Relaxed structures from a DFT study of Y on Sc's site in ScAl7N8 (Cm)

They can include metastable forms and reference structures, such as a clean host or a free molecule. Learned potentials proposed many of the starting structures, and made any amorphous part.

A periodic cell (Al28N32Sc3Y), relaxed in r2SCAN:
64
Lattice="-5.0116 6.3218 5.4805 5.0116 6.3218 -5.4805 -5.0257 6.3218 -5.484" pbc="T T T"
Al 0.017 11.02 -8.197
N -0.643 9.462 -7.405
Al -2.524 9.474 -7.318
Al -2.441 12.643 -7.306
N -0.525 12.643 -7.319
N 2.01 6.321 -5.463
N -3.043 9.473 -5.462
Sc 0 9.477 -5.487
N 2.063 9.496 -5.488
Sc -5.016 12.643 -5.491
N -2.945 12.643 -5.482
N -3.043 15.813 -5.462
Al 0.031 6.321 -5.449
Al -4.998 9.506 -5.445
Al -4.998 15.779 -5.445
N -0.554 7.815 -4.477
Al -2.432 7.893 -4.529
Al 2.527 7.94 -4.518
N -5.612 10.995 -4.496
Al -2.468 11.073 -4.543
N -0.59 11.146 -4.523
Al -2.468 14.213 -4.543
N -5.612 14.29 -4.495
N -5.648 8.082 -4.441
N -5.647 17.203 -4.442
Al 0.022 11.078 -2.767
N -3.081 4.726 -2.728
Al 0.032 4.758 -2.716
N 1.932 4.753 -2.704
Al -4.994 7.944 -2.716
N -3.081 7.915 -2.729
Al 0.031 7.884 -2.716
N 1.931 7.889 -2.704
Al -4.99 11.042 -2.741
N -3.09 11.036 -2.736
Al -4.989 14.242 -2.74
N -3.089 14.251 -2.736
N -0.678 12.643 -2.051
N -0.638 6.321 -1.935
N -5.656 9.502 -1.923
Al -2.54 12.643 -1.871
Al -2.438 3.16 -1.828
N -0.521 3.151 -1.82
Al -2.52 6.321 -1.842
Al -7.536 9.49 -1.838
Al -2.44 9.482 -1.829
N -0.522 9.491 -1.82
Al -7.418 12.643 -1.838
N -5.508 12.642 -1.83
Al -4.99 6.321 0.014
N -3.041 6.321 0.013
Sc -5.012 9.488 -0.005
N -2.949 9.469 -0.008
N -7.846 12.642 -0.003
Y -0.009 12.643 -0.012
Al -2.466 4.735 0.943
Al -2.465 7.907 0.942
N -5.6 7.817 0.959
Al -2.484 11.024 0.962
Al -7.443 11.07 0.952
N -5.565 11.149 1.003
Al -4.989 7.886 2.714
N -3.078 4.761 2.758
N -3.077 7.881 2.757

A periodic cell (Al28N32Sc3Y, charge +2), relaxed in r2SCAN:
64
Lattice="-5.0116 6.3218 5.4805 5.0116 6.3218 -5.4805 -5.0257 6.3218 -5.484" pbc="T T T"
Al 0.034 11.037 -8.207
N -0.634 9.483 -7.42
Al -2.51 9.484 -7.327
Al -2.446 12.647 -7.304
N -0.526 12.646 -7.323
Al 0.049 6.334 -5.457
N 2.062 6.337 -5.475
Al -4.953 9.533 -5.463
N -3.021 9.481 -5.47
Sc -0.021 9.487 -5.495
N 2.055 9.498 -5.487
N -2.965 12.647 -5.486
Al -4.97 15.808 -5.459
N -3.021 15.818 -5.464
Al -2.486 14.215 -4.551
N -0.555 7.814 -4.487
Al -2.447 7.897 -4.536
Al 2.49 7.958 -4.503
N -5.601 10.985 -4.49
Al -2.481 11.085 -4.547
N -0.594 11.167 -4.521
N -5.598 14.328 -4.502
N -5.608 17.279 -4.476
N -5.648 8.125 -4.394
Al 0.064 11.026 -2.79
N -3.071 4.727 -2.726
Al 0.045 4.761 -2.716
N 1.942 4.758 -2.713
Al -4.966 7.942 -2.672
N -3.066 7.922 -2.729
Al 0.032 7.893 -2.719
N 1.93 7.897 -2.698
Al -4.993 11.038 -2.729
N -3.092 11.035 -2.74
Al -4.992 14.259 -2.743
N -3.086 14.256 -2.741
N -0.681 12.633 -2.176
N -0.626 6.325 -1.951
Al -2.511 6.324 -1.851
N -5.645 9.496 -1.906
Al -2.593 12.645 -1.901
N -0.513 3.145 -1.816
Al -2.439 3.163 -1.829
Al -7.526 9.491 -1.834
Al -2.441 9.489 -1.821
N -0.519 9.499 -1.819
Al -7.424 12.647 -1.845
N -5.507 12.652 -1.824
Y -0.118 12.732 -0.096
Al -4.964 6.324 0.007
N -3.015 6.33 0.007
Sc -0.012 6.334 -0.007
Sc -5.034 9.508 0.023
N -2.961 9.491 -0.002
N -7.923 12.656 -0.018
Al -2.46 4.736 0.936
Al -2.456 7.928 0.931
Al -7.486 11.089 0.941
N -5.607 7.805 0.956
Al -2.469 11.031 0.964
N -5.584 11.191 1.007
Al -4.945 7.935 2.685
N -3.06 7.888 2.75
N -3.058 4.759 2.753

A periodic cell (Al28N32Sc3Y, charge -2), relaxed in r2SCAN:
64
Lattice="-5.0116 6.3218 5.4805 5.0116 6.3218 -5.4805 -5.0257 6.3218 -5.484" pbc="T T T"
Al 0.003 10.973 -8.228
N -0.519 12.63 -7.367
Al -2.518 9.472 -7.289
N -0.64 9.46 -7.336
Al -2.435 12.655 -7.325
Al -4.945 15.523 -5.57
N -2.829 6.346 -5.457
N 2.085 9.493 -5.496
N -2.868 12.602 -5.499
Al -0.015 12.645 -5.499
N -2.881 15.892 -5.461
Al 0.062 6.346 -5.382
Al -4.995 9.519 -5.448
N -3.034 9.468 -5.442
Sc 0.021 9.457 -5.418
Al 2.576 7.929 -4.552
Al -2.498 14.222 -4.602
Al -2.401 7.898 -4.49
N -5.595 8.032 -4.509
N -5.606 11.009 -4.515
Al -2.465 11.067 -4.545
N -0.584 11.159 -4.544
N -5.63 17.079 -4.476
N -0.518 7.82 -4.366
N -5.758 14.252 -4.337
Al -4.995 7.936 -2.76
N 2.014 7.897 -2.767
Al -5.006 11.071 -2.772
N -3.123 11.069 -2.754
Al 0.008 11.133 -2.799
N -3.108 14.259 -2.755
N -3.103 4.722 -2.736
N 1.949 4.739 -2.707
Al 0.043 4.751 -2.705
N -3.093 7.922 -2.716
Al -5.019 14.234 -2.693
Al 0.088 7.919 -2.458
N -0.693 12.682 -2.059
N -0.705 6.241 -1.96
N -5.639 9.501 -1.984
Al -7.523 9.49 -1.852
N -0.621 9.656 -1.888
Al -2.546 12.652 -1.89
Al -2.447 3.169 -1.841
N -0.533 3.154 -1.828
Al -2.543 6.312 -1.835
Al -2.481 9.52 -1.831
N -5.507 12.636 -1.763
Al -7.414 12.657 -1.812
Sc 0.052 6.488 -0.078
N -3.095 6.317 0.007
Sc -5.104 9.504 -0.029
N -3.029 9.453 -0.014
Y -0.002 12.531 -0.029
N -2.973 12.627 0.007
Al -2.438 4.759 0.924
Al -2.463 10.969 0.948
N -5.607 7.814 0.953
Al -2.541 7.896 0.967
Al -7.398 11.111 0.973
N -5.525 11.172 1.024
Al -5.013 7.906 2.715
N -3.075 4.786 2.752
N -3.122 7.887 2.804

A periodic cell (Al28N32Sc3Y, charge -1, atomic moments summing to 0.5 μB), relaxed in r2SCAN:
64
Lattice="-5.0116 6.3218 5.4805 5.0116 6.3218 -5.4805 -5.0257 6.3218 -5.484" pbc="T T T"
Al 0.009 10.998 -8.214
N -0.643 9.467 -7.364
Al -2.522 9.478 -7.299
N -0.52 12.642 -7.346
Al -2.435 12.655 -7.31
N -2.832 6.333 -5.467
N 2.029 6.316 -5.462
N 2.079 9.502 -5.486
N -2.892 12.63 -5.484
Al -4.968 15.653 -5.502
N -2.98 15.842 -5.458
Al 0.048 6.334 -5.412
Al -4.995 9.525 -5.443
N -3.036 9.475 -5.447
Sc 0.014 9.47 -5.447
Al -2.468 14.217 -4.562
Al -2.413 7.897 -4.51
Al 2.554 7.942 -4.531
N -5.619 8.066 -4.475
N -5.598 11.024 -4.512
Al -2.465 11.076 -4.543
N -0.584 11.156 -4.526
N -5.632 17.143 -4.465
N -0.531 7.818 -4.416
N -5.689 14.292 -4.401
Al -4.993 11.068 -2.763
Al 0.023 11.106 -2.778
N -3.096 4.722 -2.732
Al 0.033 4.751 -2.716
N 1.939 4.752 -2.703
Al -4.993 7.949 -2.738
N -3.087 7.923 -2.724
N 1.975 7.899 -2.733
N -3.099 11.056 -2.741
Al -5.003 14.244 -2.709
N -3.095 14.257 -2.741
Al 0.059 7.893 -2.589
N -0.685 6.274 -1.967
N -5.646 9.512 -1.954
N -0.68 12.663 -2.05
N -0.566 9.572 -1.854
Al -2.538 12.651 -1.877
Al -2.443 3.168 -1.829
N -0.528 3.153 -1.821
Al -2.538 6.316 -1.841
Al -7.525 9.493 -1.842
Al -2.456 9.502 -1.831
N -5.506 12.644 -1.792
Al -7.415 12.653 -1.821
Sc 0.038 6.442 -0.064
Al -5.008 6.324 0
N -3.069 6.328 0.009
Sc -5.043 9.496 -0.02
N -2.983 9.466 -0.012
Y -0.003 12.598 -0.015
Al -2.442 4.76 0.931
N -5.594 7.821 0.96
Al -2.502 7.907 0.958
Al -2.469 10.998 0.959
Al -7.429 11.086 0.962
N -5.552 11.156 1.006
Al -4.996 7.898 2.72
N -3.068 4.776 2.756
N -3.095 7.887 2.784

A periodic cell (Al28N32Sc3Y, charge +1, atomic moments summing to 0.8 μB), relaxed in r2SCAN:
64
Lattice="-5.0116 6.3218 5.4805 5.0116 6.3218 -5.4805 -5.0257 6.3218 -5.484" pbc="T T T"
Al 0.03 11.031 -8.191
N -0.636 9.474 -7.402
Al -2.513 9.481 -7.312
Al -2.446 12.643 -7.3
N -0.529 12.643 -7.313
N 2.041 6.321 -5.469
N -3.035 9.47 -5.46
Sc -0.01 9.475 -5.481
N 2.059 9.488 -5.477
Sc -5.026 12.643 -5.481
N -2.953 12.643 -5.476
N -3.034 15.816 -5.461
Al 0.039 6.321 -5.444
Al -4.98 9.504 -5.441
Al -4.979 15.782 -5.441
N -0.56 7.809 -4.48
Al -2.448 7.882 -4.529
Al 2.529 7.942 -4.506
N -5.607 10.979 -4.489
Al -2.486 11.07 -4.546
N -0.599 11.162 -4.507
Al -2.486 14.216 -4.546
N -5.607 14.307 -4.489
N -5.628 8.049 -4.447
N -5.629 17.236 -4.446
Al 0.061 11.017 -2.786
N -3.074 4.728 -2.722
Al 0.032 4.763 -2.715
N 1.932 4.752 -2.703
Al -4.981 7.932 -2.711
N -3.074 7.914 -2.722
Al 0.032 7.878 -2.715
N 1.933 7.89 -2.703
Al -4.993 11.035 -2.734
N -3.088 11.03 -2.735
Al -4.993 14.251 -2.734
N -3.088 14.256 -2.735
N -0.698 12.643 -2.178
N -0.632 6.321 -1.929
N -5.646 9.49 -1.923
Al -2.61 12.643 -1.887
N -0.521 3.149 -1.81
Al -2.443 3.165 -1.82
Al -2.513 6.321 -1.837
Al -7.524 9.483 -1.832
Al -2.442 9.477 -1.82
N -0.52 9.493 -1.809
Al -7.413 12.643 -1.825
N -5.502 12.643 -1.821
Y -0.075 12.641 -0.085
Al -4.978 6.321 0.01
N -3.035 6.321 0.02
Sc -5.021 9.489 -0.001
N -2.953 9.476 0.003
N -7.913 12.643 -0.005
Al -2.458 4.732 0.941
Al -2.458 7.91 0.941
N -5.611 7.802 0.973
Al -2.484 11.021 0.974
Al -7.46 11.082 0.951
N -5.572 11.155 1.001
Al -4.95 7.947 2.695
N -3.064 4.76 2.763
N -3.063 7.882 2.763

A periodic cell (Al56N64Sc7Y), relaxed in r2SCAN:
128
Lattice="-10.0372 -6.3218 -0.0035 10.0372 -6.3218 0.0035 0.0141 -6.3218 10.9645" pbc="T T T"
Al 0.032 -9.454 0.042
N 1.991 -9.483 0.02
N -7.852 -6.322 -0.003
Al -4.991 -6.321 0.028
N -3.037 -6.322 0.013
N 2.076 -6.322 0.002
Al 5.068 -6.322 0.032
N 7.037 -6.322 0.018
Al 0.032 -3.189 0.042
N 1.991 -3.16 0.02
Al -2.47 -7.91 0.945
Al 2.562 -7.885 0.949
Al 2.562 -4.758 0.949
Al -2.47 -4.734 0.945
Al 2.591 -11.069 0.955
Al -2.481 -11.022 0.961
N -0.618 -10.882 1.042
N -0.585 -7.972 0.994
Al -7.446 -7.896 0.951
Al 7.556 -7.943 0.965
N -5.571 -7.821 0.996
N 4.447 -7.805 0.993
N -5.571 -4.822 0.996
N 4.447 -4.838 0.992
N -0.585 -4.671 0.994
N -0.618 -1.761 1.041
Al -4.988 -11.081 2.753
N -3.085 -11.075 2.768
Al 0.031 -11.024 2.769
N 1.944 -11.049 2.757
N -8.093 -7.916 2.753
Al -4.972 -7.885 2.755
N -3.068 -7.887 2.762
Al 0.033 -7.915 2.752
N 1.944 -7.917 2.757
Al 5.049 -7.883 2.757
N 6.952 -7.89 2.771
Al -4.972 -4.757 2.755
N -3.068 -4.756 2.762
Al 0.032 -4.728 2.752
N 1.944 -4.726 2.757
Al 0.032 -1.619 2.769
N -5.639 -6.321 3.543
Al 2.514 -12.644 3.643
Al -2.505 -9.48 3.649
N -0.622 -9.468 3.566
Al 2.508 -6.322 3.645
N 4.39 -6.321 3.55
N -0.622 -3.175 3.565
Al -2.437 -12.644 3.659
N -0.516 -12.643 3.661
Al -7.45 -9.483 3.656
N -5.536 -9.482 3.663
Al 2.587 -9.482 3.66
N 4.501 -9.483 3.667
Al 7.532 -9.485 3.652
Al -2.429 -6.322 3.661
N -0.514 -6.322 3.663
Sc 0.012 -15.798 5.484
N -2.943 -12.644 5.482
Al 0.041 -12.644 5.514
N 1.993 -12.644 5.499
Sc 5.019 -12.643 5.483
N -7.956 -9.483 5.48
Al -4.98 -9.482 5.51
N -3.03 -9.487 5.5
Sc 0.012 -9.489 5.484
N 2.081 -9.482 5.483
Al 5.057 -9.483 5.513
N 7.007 -9.479 5.503
N -2.947 -6.322 5.482
Al 0.04 -6.322 5.503
N 1.993 -6.322 5.502
Sc 5.023 -6.322 5.483
Al -2.455 -14.209 6.427
Al 2.56 -14.238 6.429
Al -2.455 -11.078 6.427
Al 7.576 -11.074 6.425
Al -7.474 -11.05 6.425
Al 2.56 -11.049 6.429
Al -2.461 -7.892 6.421
Al 2.564 -7.915 6.428
N -0.578 -7.818 6.445
N -0.577 -4.826 6.444
N -0.573 -14.128 6.474
N -0.573 -11.159 6.474
N -5.591 -10.97 6.469
N 4.441 -10.97 6.472
N -5.596 -7.995 6.468
N 4.446 -7.995 6.472
Al -4.967 -14.245 8.224
N -3.063 -14.241 8.236
Al 0.039 -14.204 8.232
N 1.949 -14.209 8.241
N -8.091 -11.082 8.237
Al 0.039 -11.084 8.232
N 1.949 -11.079 8.241
Al -4.967 -11.042 8.224
N -3.063 -11.047 8.236
Al 5.052 -11.039 8.229
N 6.955 -11.039 8.234
Al -4.985 -7.926 8.225
N -3.082 -7.927 8.23
Al 0.034 -7.889 8.197
N 1.946 -7.884 8.241
Al 0.034 -4.755 8.197
N -0.664 -6.322 8.913
N -0.619 -12.644 9.027
N -5.642 -9.488 9.022
N 4.396 -9.478 9.025
Al -2.428 -15.805 9.139
N -0.507 -15.81 9.148
Al 2.514 -15.807 9.124
Al -7.408 -12.644 9.126
N -5.502 -12.644 9.129
Al -2.503 -12.644 9.123
Al 2.596 -12.644 9.144
N 4.516 -12.644 9.149
Al 7.512 -12.644 9.094
Al -2.428 -9.483 9.138
N -0.507 -9.478 9.148
Al 2.514 -9.481 9.124
Y 0.005 -6.321 10.95
N -2.946 -15.794 10.958
Sc 5.028 -15.8 10.958
Sc 0.017 -12.643 10.957
N -2.946 -9.493 10.957
Sc 5.028 -9.487 10.958

A periodic cell (Al56N64Sc7Y, charge -1, atomic moments summing to 0.5 μB), relaxed in r2SCAN:
128
Lattice="-10.0372 -6.3218 -0.0035 10.0372 -6.3218 0.0035 0.0141 -6.3218 10.9645" pbc="T T T"
N 1.993 -9.49 0.025
Al 0.028 -9.444 0.043
N -7.859 -6.322 0.001
Al -4.995 -6.32 0.032
N -3.058 -6.324 0.015
N 2.129 -6.341 0.01
Al 5.066 -6.329 0.035
N 7.041 -6.333 0.02
N 2.049 -3.143 0.026
Al -2.445 -7.902 0.935
Al 2.571 -4.762 0.933
Al 2.581 -11.073 0.958
Al -2.477 -11.029 0.957
N -0.61 -10.898 1.029
N -0.57 -7.959 0.983
Al 7.575 -7.968 0.957
Al -7.44 -7.893 0.959
Al 2.564 -7.89 0.951
N -5.567 -7.809 1.007
N 4.456 -7.816 1.001
N -5.582 -4.827 1.004
N 4.465 -4.84 0.998
Al -2.496 -4.74 0.961
N -0.599 -1.82 1.021
N -0.654 -4.678 1.073
Al 0.031 -7.913 2.736
Al -4.98 -11.083 2.756
N -3.077 -11.077 2.77
N 1.942 -11.05 2.761
Al 0.03 -11.031 2.761
N -8.095 -7.923 2.758
Al -4.963 -7.883 2.757
N -3.059 -7.887 2.76
N 1.945 -7.918 2.759
Al 5.056 -7.887 2.759
N 6.961 -7.898 2.77
Al -4.989 -4.761 2.764
N -3.094 -4.76 2.781
Al 0.021 -4.735 2.771
N 1.942 -4.728 2.751
Al 0.029 -1.638 2.753
N -5.65 -6.328 3.549
Al 2.503 -12.65 3.646
Al -2.496 -9.481 3.649
N -0.615 -9.474 3.567
Al 2.511 -6.321 3.639
N 4.396 -6.323 3.553
N -0.627 -3.176 3.582
Al -2.429 -12.649 3.658
N -0.512 -12.649 3.66
Al -7.447 -9.49 3.653
N -5.529 -9.482 3.664
Al 2.582 -9.478 3.661
N 4.496 -9.481 3.669
Al 7.531 -9.491 3.658
Al -2.428 -6.322 3.665
N -0.515 -6.33 3.675
Sc -5.006 -12.641 5.482
N -2.933 -12.641 5.484
Al 0.036 -12.639 5.531
N 1.992 -12.648 5.501
Sc -10.019 -9.479 5.486
N -7.95 -9.485 5.479
Al -4.975 -9.488 5.512
N -3.022 -9.493 5.503
Sc 0.008 -9.5 5.503
N 2.079 -9.481 5.482
Al 5.056 -9.48 5.512
N 7.002 -9.479 5.507
Sc -5.018 -6.325 5.478
N -2.949 -6.323 5.485
Al 0.038 -6.321 5.502
N 1.993 -6.32 5.497
Al -2.457 -14.211 6.43
Al 2.555 -14.239 6.435
Al -7.476 -11.052 6.426
Al -2.435 -11.083 6.449
Al 7.572 -11.074 6.426
Al 2.563 -11.048 6.423
Al -2.463 -7.892 6.422
Al 2.556 -7.915 6.429
N -0.583 -7.809 6.435
N -0.583 -4.827 6.446
N -0.578 -14.137 6.47
N -0.554 -11.164 6.526
N -5.597 -10.973 6.468
N 4.448 -10.97 6.462
N -5.601 -7.999 6.464
N 4.438 -7.991 6.467
N -3.082 -14.251 8.232
Al 0.028 -14.213 8.233
N 1.944 -14.208 8.247
N -8.096 -11.082 8.238
N 1.988 -11.077 8.223
Al -4.976 -11.042 8.224
N -3.08 -11.046 8.241
Al 5.05 -11.038 8.225
N 6.952 -11.042 8.234
Al -4.994 -7.925 8.223
N -3.101 -7.917 8.222
Al 0.021 -7.873 8.187
N 1.941 -7.882 8.241
Al 5.059 -7.925 8.223
Al 0.029 -4.753 8.2
Al 0.067 -11.087 8.356
N -0.67 -6.309 8.911
N -0.675 -12.694 8.997
N -5.651 -9.487 9.018
N 4.404 -9.477 9.022
Al -2.433 -15.807 9.139
N -0.512 -15.818 9.146
Al 2.507 -15.806 9.129
Al -2.524 -12.654 9.124
Al -7.417 -12.646 9.13
N -5.513 -12.644 9.132
N 4.525 -12.644 9.145
Al 7.509 -12.646 9.095
Al -2.444 -9.471 9.134
Al 2.521 -9.486 9.127
N -0.556 -9.413 9.106
Al 2.601 -12.634 9.151
Sc 0.044 -12.544 10.907
Al 0.073 -9.635 10.947
N -2.947 -15.796 10.959
Sc 5.014 -15.808 10.958
N -2.97 -9.503 10.955
Sc 5.016 -9.48 10.963
Y -0.01 -6.363 10.952

A periodic cell (Al28N32Sc3Y), relaxed in HSE06:
64
Lattice="-5.0116 6.3218 5.4805 5.0116 6.3218 -5.4805 -5.0257 6.3218 -5.484" pbc="T T T"
Al 0.017 11.02 -8.198
N -0.64 9.462 -7.398
Al -2.525 9.474 -7.317
Al -2.441 12.643 -7.306
N -0.526 12.643 -7.319
Al -2.526 15.811 -7.318
N -2.842 6.32 -5.482
N 2.01 6.321 -5.463
N -3.043 9.473 -5.461
Sc 0.001 9.477 -5.487
N 2.056 9.495 -5.486
Sc -5.016 12.643 -5.492
N -2.952 12.643 -5.481
N -3.043 15.813 -5.461
Al 0.03 6.321 -5.448
Al -4.998 9.506 -5.444
Al -4.998 15.779 -5.444
N -0.551 7.82 -4.481
Al -2.432 7.893 -4.53
Al 2.527 7.94 -4.518
N -5.61 11 -4.499
Al -2.468 11.073 -4.544
N -0.587 11.141 -4.526
Al -2.468 14.213 -4.544
N -5.609 14.285 -4.499
N -5.646 8.077 -4.445
N -5.645 17.209 -4.446
Al 0.021 11.078 -2.768
N -3.08 4.727 -2.729
Al 0.031 4.759 -2.717
N 1.933 4.752 -2.705
Al -4.995 7.944 -2.717
N -3.08 7.915 -2.729
Al 0.031 7.884 -2.716
N 1.932 7.889 -2.704
Al -4.991 11.042 -2.742
N -3.089 11.036 -2.737
Al -4.99 14.243 -2.741
N -3.088 14.251 -2.737
N -0.675 12.643 -2.045
N -0.635 6.321 -1.928
N -5.653 9.502 -1.917
Al -2.54 12.643 -1.871
Al -2.439 3.16 -1.827
N -0.522 3.151 -1.819
Al -2.52 6.321 -1.841
Al -2.44 9.482 -1.827
N -0.523 9.491 -1.819
Al -7.419 12.643 -1.837
N -5.509 12.642 -1.83
Al -4.991 6.321 0.015
N -3.041 6.321 0.013
Sc -5.011 9.488 -0.005
N -2.956 9.469 -0.006
Y -0.008 12.643 -0.012
Al -2.466 4.735 0.942
Al -2.465 7.907 0.941
N -5.598 7.822 0.955
Al -2.484 11.024 0.962
Al -7.442 11.07 0.952
N -5.562 11.144 0.999
Al -4.99 7.886 2.714
N -3.077 4.761 2.758
N -3.076 7.881 2.757

A periodic cell (Al28N32Sc3Y, charge -1, net moment 1 μB), relaxed in HSE06:
64
Lattice="-5.0116 6.3218 5.4805 5.0116 6.3218 -5.4805 -5.0257 6.3218 -5.484" pbc="T T T"
Al 0.009 10.997 -8.21
N -0.634 9.465 -7.356
Al -2.516 9.476 -7.301
N -0.517 12.641 -7.34
Al -2.432 12.656 -7.313
N -2.835 6.334 -5.467
N 2.025 6.318 -5.462
N -3.036 9.475 -5.451
N 2.071 9.501 -5.493
N -2.899 12.63 -5.485
Al -4.972 15.661 -5.496
N -2.98 15.841 -5.462
Al 0.045 6.334 -5.412
Al -4.997 9.525 -5.443
Sc 0.015 9.473 -5.448
Al -2.463 14.217 -4.563
Al -2.417 7.898 -4.505
Al 2.549 7.944 -4.531
N -5.623 8.072 -4.469
N -5.597 11.023 -4.512
Al -2.466 11.076 -4.543
N -0.582 11.152 -4.535
N -5.632 17.148 -4.458
N -0.534 7.827 -4.431
N -5.681 14.279 -4.411
Al -5 11.066 -2.758
Al 0.012 11.104 -2.782
N -3.094 4.72 -2.732
N 1.941 4.749 -2.702
Al 0.032 4.758 -2.718
Al -4.995 7.949 -2.735
N -3.087 7.926 -2.718
N 1.974 7.902 -2.732
N -3.106 11.057 -2.744
Al -5.004 14.243 -2.714
N -3.094 14.254 -2.744
Al 0.055 7.892 -2.602
N -0.681 12.663 -2.051
N -0.681 6.277 -1.954
N -5.643 9.51 -1.942
N -0.564 9.567 -1.853
Al -2.541 12.649 -1.876
Al -2.435 3.165 -1.834
N -0.52 3.157 -1.825
Al -2.536 6.316 -1.843
Al -7.526 9.498 -1.847
Al -2.455 9.509 -1.83
N -5.507 12.647 -1.793
Al -7.413 12.652 -1.821
Sc 0.039 6.422 -0.057
Al -5.001 6.324 0.002
N -3.06 6.324 0.012
Sc -5.039 9.497 -0.019
N -2.986 9.465 -0.008
Y -0.013 12.601 -0.008
Al -2.442 4.751 0.935
N -5.588 7.827 0.954
Al -2.498 7.907 0.961
Al -2.467 11.002 0.958
Al -7.427 11.084 0.961
N -5.548 11.148 1.001
Al -4.999 7.898 2.718
N -3.077 4.78 2.756
N -3.097 7.886 2.786

A periodic cell (Al28N32Sc3Y, charge +1, net moment 1 μB), relaxed in HSE06:
64
Lattice="-5.0116 6.3218 5.4805 5.0116 6.3218 -5.4805 -5.0257 6.3218 -5.484" pbc="T T T"
Al 0.031 11.039 -8.2
N -0.63 9.481 -7.399
Al -2.509 9.488 -7.309
Al -2.437 12.643 -7.3
N -0.522 12.643 -7.302
N 2.04 6.321 -5.473
N -3.031 9.476 -5.458
Sc -0.006 9.476 -5.485
N 2.053 9.49 -5.475
Sc -5.018 12.643 -5.481
N -2.953 12.643 -5.476
N -3.031 15.81 -5.458
Al 0.038 6.321 -5.438
Al -4.981 9.503 -5.432
Al -4.981 15.783 -5.432
N -0.557 7.818 -4.484
Al -2.447 7.884 -4.526
Al 2.539 7.943 -4.509
N -5.618 8.038 -4.459
N -5.604 10.988 -4.493
Al -2.482 11.072 -4.541
N -0.592 11.156 -4.498
Al -2.482 14.213 -4.541
N -5.604 14.298 -4.493
N -5.618 17.248 -4.459
Al 0.074 10.989 -2.791
N -3.07 4.726 -2.72
Al 0.033 4.77 -2.718
N 1.936 4.754 -2.705
Al -4.981 7.925 -2.719
N -3.07 7.915 -2.72
Al 0.033 7.872 -2.718
N 1.936 7.888 -2.705
Al -4.998 11.027 -2.738
N -3.094 11.028 -2.734
Al -4.998 14.258 -2.738
N -3.094 14.257 -2.734
N -0.715 12.643 -2.213
N -0.627 6.321 -1.919
N -5.642 9.483 -1.919
Al -2.654 12.643 -1.883
Al -2.441 3.165 -1.818
N -0.517 3.152 -1.805
Al -2.511 6.321 -1.837
Al -7.52 9.476 -1.829
Al -2.441 9.476 -1.818
N -0.517 9.49 -1.805
Al -7.401 12.643 -1.826
N -5.493 12.643 -1.822
Y -0.061 12.643 -0.099
Al -4.976 6.321 0.016
N -3.034 6.321 0.022
Sc -5.018 9.488 -0.005
N -2.958 9.474 0.005
N -7.904 12.643 -0.006
Al -2.455 4.733 0.94
Al -2.455 7.909 0.94
N -5.604 7.808 0.982
Al -2.473 11.021 0.971
Al -7.458 11.079 0.954
N -5.569 11.146 0.996
Al -4.938 7.975 2.689
N -3.059 4.758 2.769
N -3.059 7.884 2.769

A periodic cell (Al28N32Sc3Y, charge +2), relaxed in HSE06:
64
Lattice="-5.0116 6.3218 5.4805 5.0116 6.3218 -5.4805 -5.0257 6.3218 -5.484" pbc="T T T"
Al 0.032 11.038 -8.208
N -0.628 9.486 -7.414
Al -2.506 9.486 -7.327
Al -2.451 12.644 -7.302
N -0.529 12.65 -7.326
Al 0.041 6.333 -5.452
N 2.06 6.338 -5.477
Al -4.953 9.538 -5.463
N -3.023 9.475 -5.47
Sc -0.016 9.485 -5.498
N 2.056 9.495 -5.484
N -2.97 12.646 -5.484
Al -4.972 15.807 -5.454
N -3.023 15.821 -5.463
Al -2.483 11.082 -4.551
Al -2.492 14.214 -4.553
N -0.549 7.824 -4.492
Al -2.443 7.892 -4.534
Al 2.486 7.957 -4.499
N -5.601 10.983 -4.489
N -0.593 11.164 -4.524
N -5.596 14.324 -4.503
N -5.609 17.287 -4.478
N -5.645 8.114 -4.399
Al 0.068 11.015 -2.797
N -3.072 4.731 -2.727
Al 0.038 4.769 -2.721
N 1.938 4.755 -2.714
Al -4.967 7.946 -2.671
N -3.068 7.921 -2.728
Al 0.03 7.885 -2.719
N 1.932 7.899 -2.696
Al -4.991 11.041 -2.73
N -3.086 11.032 -2.741
Al -4.991 14.263 -2.744
N -3.08 14.258 -2.739
N -0.678 12.632 -2.187
N -0.621 6.326 -1.932
N -5.642 9.501 -1.905
Al -2.605 12.644 -1.903
N -0.51 3.144 -1.816
Al -2.439 3.17 -1.828
Al -2.506 6.324 -1.849
Al -7.525 9.492 -1.832
Al -2.438 9.485 -1.819
N -0.515 9.497 -1.818
Al -7.418 12.649 -1.839
N -5.502 12.654 -1.823
Y -0.126 12.727 -0.098
Al -4.966 6.324 0.006
N -3.02 6.33 0.009
Sc -0.012 6.334 0.002
Sc -5.03 9.506 0.016
N -2.963 9.49 0.001
N -7.939 12.657 -0.018
Al -2.461 4.737 0.935
Al -2.453 7.926 0.931
Al -7.483 11.093 0.941
N -5.61 7.805 0.955
Al -2.473 11.031 0.965
N -5.579 11.175 0.996
Al -4.939 7.944 2.678
N -3.057 4.763 2.755
N -3.058 7.888 2.752
